Relaxed structures from a DFT study of the gas-phase protolysis SiH3N(CH3)2 + HCOOH → SiH3OCHO + HN(CH3)2

They can include metastable forms and fragments. Learned potentials proposed many of the starting structures.

The products' complex (3 C, 11 H, 1 N, 2 O and 1 Si atoms, singlet), relaxed in ωB97X-D3(BJ):
18
pbc="F F F"
C -1.215 0.098 1.815
H -1.978 -0.439 2.404
H -1.628 1.068 1.501
H -0.334 0.285 2.445
N -0.81 -0.647 0.62
C -1.942 -0.973 -0.251
H -2.726 -1.543 0.277
H -1.586 -1.556 -1.111
H -2.378 -0.035 -0.627
Si 0.751 0.449 -0.498
H -0.333 1.452 -0.636
H 1.451 0.377 0.807
H 0.686 -0.749 -1.366
O 1.927 1.393 -1.402
C 3.14 0.901 -1.57
H 3.791 1.588 -2.154
O 3.529 -0.167 -1.153
H -0.344 -1.505 0.9

The reactants' complex (3 C, 11 H, 1 N, 2 O and 1 Si atoms, singlet), relaxed in ωB97X-D3(BJ):
18
pbc="F F F"
C 0.478 -0.675 1.327
H 1.339 0.008 1.402
H -0.238 -0.417 2.122
H 0.831 -1.71 1.496
N -0.158 -0.52 0.013
C 0.771 -0.827 -1.081
H 1.139 -1.869 -1.031
H 0.27 -0.68 -2.05
H 1.635 -0.146 -1.032
Si -1.75 -1.221 -0.136
H -1.715 -2.709 -0.038
H -2.292 -0.836 -1.462
H -2.587 -0.683 0.963
O 1.772 2.224 0.081
C 0.714 2.785 -0.087
H 0.616 3.887 -0.169
O -0.468 2.196 -0.197
H -0.358 1.192 -0.119
